Relaxed structures: Pnma Sb2S3(100) on R-3m Sb2Te3(0001)

2 cells of Sb2S3(100) on 5 of Sb2Te3(0001), with [010] along [10-10]; the film is strained by −3.4% and −4.6% in the plane and +4.2% along its normal. The learned potential PET-MAD placed the film on the substrate, for up to three pairs of terminations. DFT then relaxed up to 6 Å on each side of the interface, with the rest of the substrate held and the rest of the film rigid, and the same atoms of each slab alone.

The interface (48 S, 62 Sb and 45 Te atoms), relaxed in r2SCAN+rVV10:
155
Lattice="0 7.4168 0 -10.7052 -3.7084 0 0 0 67.2" pbc="T T F"
Te -8.559 0 6.651
Te -4.277 0 6.651
Te -10.701 3.709 6.651
Te -6.418 3.709 6.651
Te -2.136 3.709 6.651
Sb -8.56 -2.469 8.342
Sb -10.701 1.239 8.342
Sb -6.419 1.239 8.342
Sb -2.137 1.239 8.342
Sb -4.278 4.948 8.342
Te -10.703 -1.234 10.314
Te -6.421 -1.234 10.314
Te -8.562 2.474 10.314
Te -4.28 2.474 10.314
Te -2.139 6.183 10.314
Sb -8.564 0 12.282
Sb -4.282 0 12.282
Sb 0 0 12.282
Sb -6.423 3.708 12.282
Sb -2.141 3.708 12.282
Te -8.564 -2.472 13.983
Te -6.423 1.236 13.983
Te -2.141 1.236 13.983
Te -4.282 4.944 13.983
Te 0 4.944 13.983
Te -6.423 -1.236 17.012
Te -8.564 2.472 17.012
Te -4.282 2.472 17.012
Te 0 2.472 17.012
Te -2.141 6.181 17.012
Sb -8.564 0 18.713
Sb -4.282 0 18.713
Sb 0 0 18.713
Sb -6.423 3.708 18.713
Sb -2.141 3.708 18.713
Te -8.564 -2.472 20.687
Te -6.423 1.236 20.687
Te -2.141 1.236 20.687
Te -4.282 4.944 20.687
Te 0 4.944 20.687
Sb -6.423 -1.236 22.661
Sb -8.564 2.472 22.661
Sb -4.282 2.472 22.661
Sb 0 2.472 22.661
Sb -2.141 6.181 22.661
Te -8.564 0 24.362
Te -4.282 0 24.362
Te 0 0 24.362
Te -6.423 3.708 24.362
Te -2.141 3.708 24.362
Te -8.564 -2.472 27.391
Te -6.423 1.236 27.391
Te -2.141 1.236 27.391
Te -4.282 4.944 27.391
Te 0 4.944 27.391
Sb -6.423 -1.236 29.092
Sb -8.564 2.472 29.092
Sb -4.282 2.472 29.092
Sb 0 2.472 29.092
Sb -2.141 6.181 29.092
Te -8.564 -0.026 31.053
Te -4.284 0.002 31.063
Te -10.692 3.707 31.088
Te -6.425 3.699 31.078
Te -2.14 3.716 31.068
Sb -6.449 1.247 33.048
Sb -2.118 1.2 33.026
Sb -4.28 4.954 33.041
Sb -8.578 -2.479 33.083
Sb -10.701 1.207 33.05
Te -4.316 2.463 34.681
Te -2.097 6.164 34.707
Te -6.408 -1.237 34.779
Te -0.011 2.449 34.751
Te -8.565 2.457 34.778
S -3.174 0.602 37.578
S -3.172 4.298 37.577
Sb -4.837 2.451 38.334
Sb -4.843 -1.258 38.356
S -0.289 2.447 38.411
S -0.292 6.157 38.369
S -6.596 0.592 39.641
Sb -1.511 0.587 39.575
S -6.598 4.305 39.642
Sb -1.51 4.309 39.575
Sb -8.707 -1.26 40.519
Sb -8.708 2.448 40.508
S -3.822 -1.259 40.596
S -3.824 2.45 40.582
S -10.071 -3.118 41.602
S -10.071 0.597 41.602
Sb -5.503 0.597 41.866
Sb -5.503 4.304 41.866
S -7.281 -1.26 42.593
S -7.283 2.449 42.584
S -1.974 0.596 43.626
S -1.974 4.304 43.626
Sb -0.241 2.432 44.311
Sb -0.241 6.14 44.311
S -4.692 -1.257 44.577
S -4.692 2.451 44.577
S -9.224 -3.117 45.566
S -9.224 0.591 45.566
Sb -3.409 0.594 45.747
Sb -3.409 4.302 45.747
Sb -7.059 -1.284 46.405
Sb -7.059 2.425 46.405
S -1.259 2.442 46.586
S -1.259 6.151 46.586
S -5.786 0.567 47.583
S -5.786 4.275 47.583
Sb -10.228 -3.111 47.85
Sb -10.228 0.598 47.85
S -8.498 -1.274 48.528
S -8.498 2.435 48.528
S -3.144 0.577 49.583
S -3.144 4.285 49.583
Sb -4.872 -1.26 50.27
Sb -4.872 2.448 50.27
S -0.422 2.434 50.533
S -0.422 6.143 50.533
S -6.605 0.588 51.53
S -6.605 4.296 51.53
Sb -1.707 0.579 51.699
Sb -1.707 4.287 51.699
Sb -8.771 -1.26 52.367
Sb -8.771 2.448 52.367
S -3.855 -1.26 52.546
S -3.855 2.448 52.546
S -10.047 -3.109 53.542
S -10.047 0.599 53.542
Sb -5.588 0.582 53.804
Sb -5.588 4.29 53.804
S -7.319 -1.261 54.484
S -7.319 2.447 54.484
S -1.964 0.603 55.521
S -1.964 4.311 55.521
Sb -0.186 2.454 56.253
Sb -0.186 6.163 56.253
S -4.756 -1.252 56.548
S -4.756 2.456 56.548
S -9.215 -3.103 57.514
S -9.215 0.606 57.514
Sb -3.359 0.6 57.619
Sb -3.359 4.309 57.619
S -1.292 2.458 58.468
S -1.292 6.166 58.468
Sb -6.869 -1.254 58.567
Sb -6.869 2.454 58.567
Sb -10.207 -3.11 59.769
Sb -10.207 0.599 59.769
S -5.674 0.603 59.761
S -5.674 4.311 59.761
S -8.577 -1.253 60.566
S -8.577 2.455 60.566

The strained slab of Pnma Sb2S3(100) alone (48 S and 32 Sb atoms), relaxed in r2SCAN+rVV10:
80
Lattice="0 7.4168 0 -10.7052 -3.7084 0 0 0 38.4" pbc="T T F"
S -3.189 0.595 7.672
S -3.188 4.304 7.673
Sb -4.82 -1.258 8.486
Sb -4.821 2.45 8.486
S -0.271 2.449 8.476
S -0.271 6.158 8.475
Sb -1.487 0.595 9.649
Sb -1.486 4.304 9.65
S -6.591 0.595 9.797
S -6.59 4.303 9.798
Sb -8.699 -1.259 10.657
S -3.813 -1.26 10.719
Sb -8.699 2.449 10.658
S -3.813 2.45 10.719
S -10.082 -3.113 11.723
S -10.081 0.595 11.724
Sb -5.498 0.597 12.011
Sb -5.498 4.305 12.013
S -7.28 -1.259 12.737
S -7.28 2.449 12.737
S -1.948 0.602 13.766
S -1.948 4.31 13.766
Sb -0.216 2.438 14.451
Sb -0.216 6.146 14.451
S -4.667 -1.251 14.717
S -4.667 2.457 14.717
S -9.199 -3.111 15.706
S -9.199 0.597 15.706
Sb -3.383 0.6 15.887
Sb -3.383 4.308 15.887
Sb -7.034 -1.278 16.545
Sb -7.034 2.43 16.545
S -1.233 2.448 16.726
S -1.233 6.157 16.726
S -5.76 0.573 17.723
S -5.76 4.281 17.723
Sb -10.202 -3.105 17.99
Sb -10.202 0.604 17.99
S -8.472 -1.268 18.669
S -8.472 2.44 18.669
S -3.118 0.583 19.723
S -3.118 4.291 19.723
Sb -4.846 -1.254 20.41
Sb -4.846 2.454 20.41
S -0.397 2.44 20.673
S -0.397 6.149 20.673
S -6.579 0.594 21.67
S -6.579 4.302 21.67
Sb -1.681 0.585 21.84
Sb -1.681 4.293 21.84
Sb -8.745 -1.255 22.507
Sb -8.745 2.454 22.507
S -3.829 -1.255 22.686
S -3.829 2.454 22.686
S -10.022 -3.103 23.683
S -10.022 0.605 23.683
Sb -5.562 0.588 23.944
Sb -5.562 4.296 23.944
S -7.294 -1.255 24.624
S -7.294 2.453 24.624
S -1.938 0.609 25.661
S -1.938 4.317 25.661
Sb -0.161 2.46 26.393
Sb -0.161 6.169 26.393
S -4.73 -1.246 26.688
S -4.73 2.462 26.688
S -9.189 -3.097 27.655
S -9.189 0.612 27.655
Sb -3.334 0.606 27.759
Sb -3.334 4.315 27.759
S -1.266 2.463 28.608
S -1.266 6.172 28.608
Sb -6.843 -1.248 28.707
Sb -6.843 2.46 28.707
Sb -10.181 -3.104 29.909
Sb -10.181 0.605 29.909
S -5.648 0.608 29.901
S -5.648 4.317 29.901
S -8.552 -1.247 30.706
S -8.552 2.461 30.706
